Relaxed structures from a DFT study of Ru(CH3NC(CH2)NCH3)(Me-amd)(CO)2 adsorbed on Ru(10-11)

They can include metastable forms and reference structures, such as a clean host or a free molecule. Learned potentials proposed many of the starting structures, and made any amorphous part.

A slab (C10H17N4O2Ru97), relaxed in rev-vdW-DF2 with the first 48 atoms held:
130
Lattice="12.7002 0 0 -2.2867 12.4927 0 0 0 25" pbc="T T F"
Ru -0.196 1.928 6
Ru 6.154 1.928 6
Ru 1.54 4.01 6
Ru 7.89 4.01 6
Ru 3.275 6.092 6
Ru 9.625 6.092 6
Ru -1.339 8.174 6
Ru 5.011 8.174 6
Ru 0.396 10.256 6
Ru 6.746 10.256 6
Ru 2.132 12.338 6
Ru 8.482 12.338 6
Ru 2.401 1.528 6.343
Ru 8.751 1.528 6.343
Ru 4.136 3.61 6.343
Ru 10.486 3.61 6.343
Ru -0.478 5.692 6.343
Ru 5.872 5.692 6.343
Ru 1.257 7.774 6.343
Ru 7.607 7.774 6.343
Ru 2.993 9.856 6.343
Ru 9.343 9.856 6.343
Ru -1.622 11.938 6.343
Ru 4.728 11.938 6.343
Ru 4.419 1.61 8.058
Ru 10.769 1.61 8.058
Ru -0.196 3.692 8.058
Ru 6.154 3.692 8.058
Ru 1.54 5.774 8.058
Ru 7.89 5.774 8.058
Ru 3.275 7.856 8.058
Ru 9.625 7.856 8.058
Ru -1.339 9.939 8.058
Ru 5.011 9.939 8.058
Ru 0.396 12.021 8.058
Ru 6.746 12.021 8.058
Ru 0.665 1.21 8.401
Ru 7.015 1.21 8.401
Ru 2.401 3.292 8.401
Ru 8.751 3.292 8.401
Ru 4.136 5.374 8.401
Ru 10.486 5.374 8.401
Ru -0.478 7.456 8.401
Ru 5.872 7.456 8.401
Ru 1.257 9.539 8.401
Ru 7.607 9.539 8.401
Ru 2.993 11.621 8.401
Ru 9.343 11.621 8.401
Ru 2.678 1.299 10.15
Ru 9.018 1.302 10.125
Ru 10.759 3.377 10.147
Ru -0.201 5.458 10.149
Ru 1.54 7.549 10.137
Ru 3.26 9.634 10.137
Ru -1.339 11.715 10.134
Ru 4.992 11.712 10.136
Ru 4.407 3.382 10.152
Ru 6.154 5.468 10.163
Ru 7.873 7.555 10.181
Ru 9.612 9.633 10.153
Ru 5.284 0.896 10.469
Ru 11.61 0.876 10.495
Ru 0.653 2.972 10.48
Ru 7.024 2.989 10.474
Ru 2.393 5.061 10.479
Ru 8.742 5.09 10.477
Ru 4.161 7.149 10.496
Ru 10.459 7.157 10.478
Ru -0.493 9.228 10.466
Ru 5.896 9.191 10.529
Ru 1.248 11.303 10.473
Ru 7.572 11.309 10.509
Ru 0.972 0.957 12.142
Ru 7.321 0.986 12.13
Ru 2.702 3.033 12.143
Ru 9.073 3.042 12.128
Ru 4.423 5.095 12.129
Ru 10.802 5.11 12.129
Ru -0.172 7.19 12.126
Ru 1.515 9.291 12.139
Ru 3.281 11.387 12.129
Ru 9.643 11.359 12.177
Ru 6.177 7.18 12.298
Ru 7.959 9.345 12.261
Ru 3.545 0.575 12.423
Ru 5.274 2.64 12.422
Ru 11.645 2.683 12.422
Ru 0.665 4.748 12.427
Ru 7.021 4.655 12.415
Ru 2.364 6.829 12.403
Ru 10.565 8.889 12.421
Ru -0.465 10.997 12.412
Ru 9.947 0.609 12.526
Ru 8.805 6.792 12.486
Ru 4.064 8.881 12.488
Ru 5.864 10.986 12.471
N 8.591 10.644 13.875
H 4.155 6.297 14.297
C 7.613 11.643 14.251
N 6.173 6.89 14.433
Ru 6.032 9.046 14.427
N 8.517 6.651 14.536
C 4.009 9.095 14.512
N 6.295 11.152 14.481
C 10.338 0.446 14.666
H 10.604 6.503 14.684
H 10.061 9.354 14.699
H 11.405 0.576 14.86
H 7.634 0.506 14.952
C 4.99 6.2 15.014
C 9.383 10.168 15.027
C 7.358 6.62 15.145
H 5.196 5.13 15.171
H 9.682 1.069 15.274
C 9.728 6.42 15.337
O 3.222 9.19 15.4
H 10.007 10.979 15.438
H 4.437 11.528 15.383
C 5.437 11.972 15.35
H 9.722 5.41 15.779
H 8.723 9.764 15.814
H 4.652 6.667 15.952
H 9.822 7.167 16.143
C 6.202 9.135 16.294
H 5.856 12.006 16.37
C 7.273 6.22 16.594
H 7.42 5.129 16.684
H 6.313 6.473 17.048
H 8.064 6.705 17.18
O 6.228 9.286 17.45

A slab (C10H17N4O2Ru97), relaxed in rev-vdW-DF2 with the first 48 atoms held:
130
Lattice="12.7002 0 0 -2.2867 12.4927 0 0 0 25" pbc="T T F"
Ru -0.196 1.928 6
Ru 6.154 1.928 6
Ru 1.54 4.01 6
Ru 7.89 4.01 6
Ru 3.275 6.092 6
Ru 9.625 6.092 6
Ru -1.339 8.174 6
Ru 5.011 8.174 6
Ru 0.396 10.256 6
Ru 6.746 10.256 6
Ru 2.132 12.338 6
Ru 8.482 12.338 6
Ru 2.401 1.528 6.343
Ru 8.751 1.528 6.343
Ru 4.136 3.61 6.343
Ru 10.486 3.61 6.343
Ru -0.478 5.692 6.343
Ru 5.872 5.692 6.343
Ru 1.257 7.774 6.343
Ru 7.607 7.774 6.343
Ru 2.993 9.856 6.343
Ru 9.343 9.856 6.343
Ru -1.622 11.938 6.343
Ru 4.728 11.938 6.343
Ru 4.419 1.61 8.058
Ru 10.769 1.61 8.058
Ru -0.196 3.692 8.058
Ru 6.154 3.692 8.058
Ru 1.54 5.774 8.058
Ru 7.89 5.774 8.058
Ru 3.275 7.856 8.058
Ru 9.625 7.856 8.058
Ru -1.339 9.939 8.058
Ru 5.011 9.939 8.058
Ru 0.396 12.021 8.058
Ru 6.746 12.021 8.058
Ru 0.665 1.21 8.401
Ru 7.015 1.21 8.401
Ru 2.401 3.292 8.401
Ru 8.751 3.292 8.401
Ru 4.136 5.374 8.401
Ru 10.486 5.374 8.401
Ru -0.478 7.456 8.401
Ru 5.872 7.456 8.401
Ru 1.257 9.539 8.401
Ru 7.607 9.539 8.401
Ru 2.993 11.621 8.401
Ru 9.343 11.621 8.401
Ru 2.68 1.295 10.139
Ru 9.018 1.304 10.14
Ru 6.141 5.464 10.14
Ru 7.871 7.548 10.13
Ru 1.531 7.557 10.147
Ru 3.265 9.631 10.136
Ru -1.354 11.707 10.132
Ru 5.005 11.71 10.145
Ru 4.41 3.373 10.151
Ru 10.756 3.368 10.153
Ru -0.208 5.485 10.164
Ru 9.628 9.624 10.183
Ru 5.274 0.894 10.473
Ru 11.623 0.928 10.473
Ru 0.653 2.996 10.474
Ru 7.005 2.978 10.476
Ru 2.368 5.071 10.489
Ru 8.735 5.064 10.463
Ru 4.115 7.144 10.473
Ru 10.477 7.157 10.522
Ru -0.482 9.218 10.515
Ru 5.881 9.218 10.486
Ru 1.248 11.286 10.493
Ru 7.609 11.291 10.471
Ru 0.994 0.955 12.123
Ru 7.316 0.966 12.141
Ru 2.722 3.019 12.133
Ru 9.047 3.021 12.132
Ru 4.444 5.101 12.134
Ru 10.775 5.089 12.142
Ru 6.136 7.175 12.118
Ru 3.31 11.392 12.131
Ru 9.629 11.432 12.117
Ru -0.141 7.228 12.224
Ru 1.584 9.339 12.236
Ru 7.934 9.297 12.157
Ru 3.542 0.591 12.417
Ru 9.865 0.575 12.408
Ru 5.274 2.653 12.427
Ru 0.716 4.671 12.438
Ru 6.986 4.704 12.401
Ru 2.482 6.798 12.421
Ru 4.176 8.927 12.406
Ru 5.86 11.011 12.409
Ru 11.634 2.588 12.46
Ru 8.721 6.742 12.532
Ru -0.465 11.069 12.475
Ru 10.463 8.944 12.706
C 11.501 4.986 14.007
N -0.735 9.74 14.048
C 0.45 8.925 14.124
N 8.713 9.005 14.074
N 0.231 7.526 14.273
C 8.093 7.746 14.4
C 1.717 9.544 14.403
O -0.503 4.053 14.475
Ru 10.959 6.81 14.461
H 2.318 6.927 14.515
N 8.9 6.621 14.609
H 1.699 10.601 14.678
H 8.947 11.001 14.704
H 6.164 8.65 14.775
H 2.5 8.977 14.907
H 7.335 5.202 14.982
C 1.297 6.81 14.985
H 6.18 6.896 15.002
H 1.066 5.743 15.052
C 6.771 7.81 15.138
C 8.49 10.073 15.071
H 9.007 4.625 15.225
H 7.416 10.277 15.204
H -1.805 11.136 15.221
C 8.338 5.482 15.353
C -1.052 10.355 15.356
H -0.148 10.821 15.777
H 1.405 7.223 16.004
H 8.93 9.792 16.044
H -1.419 9.589 16.06
H 6.954 7.941 16.222
C 11.167 6.713 16.311
H 8.266 5.734 16.425
O 11.325 6.626 17.464

A slab (C10H17N4O2Ru97), relaxed in rev-vdW-DF2 with the first 48 atoms held:
130
Lattice="12.7002 0 0 -2.2867 12.4927 0 0 0 25" pbc="T T F"
Ru -0.196 1.928 6
Ru 6.154 1.928 6
Ru 1.54 4.01 6
Ru 7.89 4.01 6
Ru 3.275 6.092 6
Ru 9.625 6.092 6
Ru -1.339 8.174 6
Ru 5.011 8.174 6
Ru 0.396 10.256 6
Ru 6.746 10.256 6
Ru 2.132 12.338 6
Ru 8.482 12.338 6
Ru 2.401 1.528 6.343
Ru 8.751 1.528 6.343
Ru 4.136 3.61 6.343
Ru 10.486 3.61 6.343
Ru -0.478 5.692 6.343
Ru 5.872 5.692 6.343
Ru 1.257 7.774 6.343
Ru 7.607 7.774 6.343
Ru 2.993 9.856 6.343
Ru 9.343 9.856 6.343
Ru -1.622 11.938 6.343
Ru 4.728 11.938 6.343
Ru 4.419 1.61 8.058
Ru 10.769 1.61 8.058
Ru -0.196 3.692 8.058
Ru 6.154 3.692 8.058
Ru 1.54 5.774 8.058
Ru 7.89 5.774 8.058
Ru 3.275 7.856 8.058
Ru 9.625 7.856 8.058
Ru -1.339 9.939 8.058
Ru 5.011 9.939 8.058
Ru 0.396 12.021 8.058
Ru 6.746 12.021 8.058
Ru 0.665 1.21 8.401
Ru 7.015 1.21 8.401
Ru 2.401 3.292 8.401
Ru 8.751 3.292 8.401
Ru 4.136 5.374 8.401
Ru 10.486 5.374 8.401
Ru -0.478 7.456 8.401
Ru 5.872 7.456 8.401
Ru 1.257 9.539 8.401
Ru 7.607 9.539 8.401
Ru 2.993 11.621 8.401
Ru 9.343 11.621 8.401
Ru 2.678 1.295 10.149
Ru 9.022 1.298 10.146
Ru 4.412 3.374 10.146
Ru 10.766 3.379 10.134
Ru 7.872 7.529 10.111
Ru 9.614 9.628 10.139
Ru -1.356 11.714 10.15
Ru 5.003 11.705 10.139
Ru -0.2 5.462 10.159
Ru 6.151 5.473 10.175
Ru 1.529 7.548 10.158
Ru 3.274 9.634 10.15
Ru 5.282 0.89 10.475
Ru 11.628 0.906 10.477
Ru 0.657 2.995 10.477
Ru 7.006 2.991 10.482
Ru 2.394 5.063 10.474
Ru 8.747 5.063 10.485
Ru 4.147 7.137 10.498
Ru 10.474 7.152 10.481
Ru -0.495 9.206 10.499
Ru 5.893 9.202 10.512
Ru 1.246 11.309 10.477
Ru 7.599 11.31 10.48
Ru 0.962 0.964 12.148
Ru 7.325 0.967 12.136
Ru 2.705 3.031 12.14
Ru 9.055 3.037 12.136
Ru 4.409 5.092 12.135
Ru 1.558 9.307 12.134
Ru 3.305 11.38 12.147
Ru 9.651 11.389 12.145
Ru 10.803 5.13 12.176
Ru -0.154 7.213 12.202
Ru 6.165 7.178 12.25
Ru 7.898 9.302 12.185
Ru 3.538 0.573 12.423
Ru 9.903 0.614 12.413
Ru 5.255 2.631 12.412
Ru 11.631 2.657 12.417
Ru 0.706 4.691 12.442
Ru 2.432 6.827 12.42
Ru 4.111 8.912 12.412
Ru -0.477 11.014 12.416
Ru 7.011 4.687 12.505
Ru 8.779 6.748 12.478
Ru 10.498 8.916 12.475
Ru 5.878 11.018 12.475
N 10.252 6.19 13.895
C 11.044 7.377 14.143
C 7.419 9.809 14.111
H 4.94 8.99 14.325
C -0.236 7.174 14.366
N 6.154 7.243 14.427
N 10.288 8.506 14.536
N 6.784 4.974 14.558
O 6.715 10.725 14.552
H 7.416 2.981 14.746
Ru 8.143 8.127 14.67
H 0.037 6.189 14.767
H 0.323 7.989 14.832
H 9.443 4.51 14.861
H 4.101 7.502 14.96
C 5.047 8.068 14.95
C 10.023 5.401 15.123
H -0.791 9.773 15.129
C 6.353 6.061 15.161
C 6.951 3.756 15.367
H 10.989 5.078 15.548
C 10.904 9.466 15.464
H 10.268 10.359 15.505
H 5.972 3.382 15.712
H 9.479 5.995 15.882
H 5.252 8.485 15.949
H 7.592 3.932 16.246
C 8.11 8.365 16.526
H 10.974 9.022 16.472
C 5.94 6.007 16.609
H 4.973 5.479 16.692
H 5.832 6.997 17.054
H 6.667 5.448 17.21
O 8.114 8.555 17.679

A slab (C10H17N4O2Ru97), relaxed in rev-vdW-DF2 with the first 48 atoms held:
130
Lattice="12.7002 0 0 -2.2867 12.4927 0 0 0 25" pbc="T T F"
Ru -0.196 1.928 6
Ru 6.154 1.928 6
Ru 1.54 4.01 6
Ru 7.89 4.01 6
Ru 3.275 6.092 6
Ru 9.625 6.092 6
Ru -1.339 8.174 6
Ru 5.011 8.174 6
Ru 0.396 10.256 6
Ru 6.746 10.256 6
Ru 2.132 12.338 6
Ru 8.482 12.338 6
Ru 2.401 1.528 6.343
Ru 8.751 1.528 6.343
Ru 4.136 3.61 6.343
Ru 10.486 3.61 6.343
Ru -0.478 5.692 6.343
Ru 5.872 5.692 6.343
Ru 1.257 7.774 6.343
Ru 7.607 7.774 6.343
Ru 2.993 9.856 6.343
Ru 9.343 9.856 6.343
Ru -1.622 11.938 6.343
Ru 4.728 11.938 6.343
Ru 4.419 1.61 8.058
Ru 10.769 1.61 8.058
Ru -0.196 3.692 8.058
Ru 6.154 3.692 8.058
Ru 1.54 5.774 8.058
Ru 7.89 5.774 8.058
Ru 3.275 7.856 8.058
Ru 9.625 7.856 8.058
Ru -1.339 9.939 8.058
Ru 5.011 9.939 8.058
Ru 0.396 12.021 8.058
Ru 6.746 12.021 8.058
Ru 0.665 1.21 8.401
Ru 7.015 1.21 8.401
Ru 2.401 3.292 8.401
Ru 8.751 3.292 8.401
Ru 4.136 5.374 8.401
Ru 10.486 5.374 8.401
Ru -0.478 7.456 8.401
Ru 5.872 7.456 8.401
Ru 1.257 9.539 8.401
Ru 7.607 9.539 8.401
Ru 2.993 11.621 8.401
Ru 9.343 11.621 8.401
Ru 2.682 1.299 10.148
Ru 9.017 1.301 10.118
Ru -0.203 5.457 10.15
Ru 1.536 7.55 10.138
Ru 3.265 9.627 10.143
Ru -1.339 11.716 10.143
Ru 4.988 11.711 10.136
Ru 4.406 3.385 10.153
Ru 10.763 3.372 10.15
Ru 6.155 5.472 10.166
Ru 7.872 7.562 10.183
Ru 9.604 9.623 10.159
Ru 5.279 0.898 10.468
Ru 11.611 0.899 10.484
Ru 0.659 2.974 10.479
Ru 7.028 2.99 10.47
Ru 2.395 5.066 10.483
Ru 8.74 5.088 10.483
Ru 4.149 7.14 10.492
Ru 10.459 7.153 10.476
Ru -0.499 9.221 10.466
Ru 5.909 9.206 10.527
Ru 1.256 11.301 10.468
Ru 7.585 11.313 10.512
Ru 0.977 0.96 12.136
Ru 7.321 0.996 12.124
Ru 2.705 3.035 12.145
Ru 9.082 3.015 12.129
Ru 4.429 5.1 12.133
Ru 10.801 5.103 12.13
Ru -0.185 7.192 12.128
Ru 1.508 9.288 12.131
Ru 3.257 11.375 12.129
Ru 9.698 11.39 12.11
Ru 6.166 7.176 12.281
Ru 7.942 9.364 12.297
Ru 3.547 0.579 12.426
Ru 5.278 2.643 12.419
Ru 11.641 2.673 12.429
Ru 7.03 4.647 12.415
Ru 0.66 4.744 12.425
Ru 2.347 6.816 12.404
Ru 10.547 8.922 12.417
Ru -0.467 11.001 12.42
Ru 9.956 0.568 12.532
Ru 8.811 6.805 12.482
Ru 5.838 11.001 12.455
Ru 4.053 8.86 12.564
H 4.185 6.266 14.264
N 7.882 10.076 14.293
N 6.201 6.881 14.42
C 7.246 11.385 14.364
N 8.535 6.585 14.525
C 3.706 8.983 14.469
Ru 5.982 9.073 14.475
N 5.87 11.14 14.496
C 10.179 0.136 14.651
H 10.617 6.371 14.673
H 11.229 0.099 14.947
H 7.352 0.556 14.928
C 5.016 6.177 14.986
H 9.836 10.557 15.011
H 5.234 5.108 15.137
C 7.373 6.577 15.13
H 9.591 0.874 15.205
H 9.335 8.86 15.18
H 3.982 11.661 15.217
C 9.732 6.245 15.308
C 8.985 9.896 15.25
C 5.019 12.009 15.301
O 2.972 9.065 15.396
H 9.692 5.194 15.641
H 4.66 6.628 15.925
H 9.845 6.895 16.192
C 5.784 9.025 16.327
H 8.639 10.103 16.278
H 5.337 11.975 16.357
C 7.287 6.187 16.583
H 7.487 5.107 16.693
H 6.312 6.401 17.024
H 8.049 6.717 17.169
O 5.61 9.049 17.478
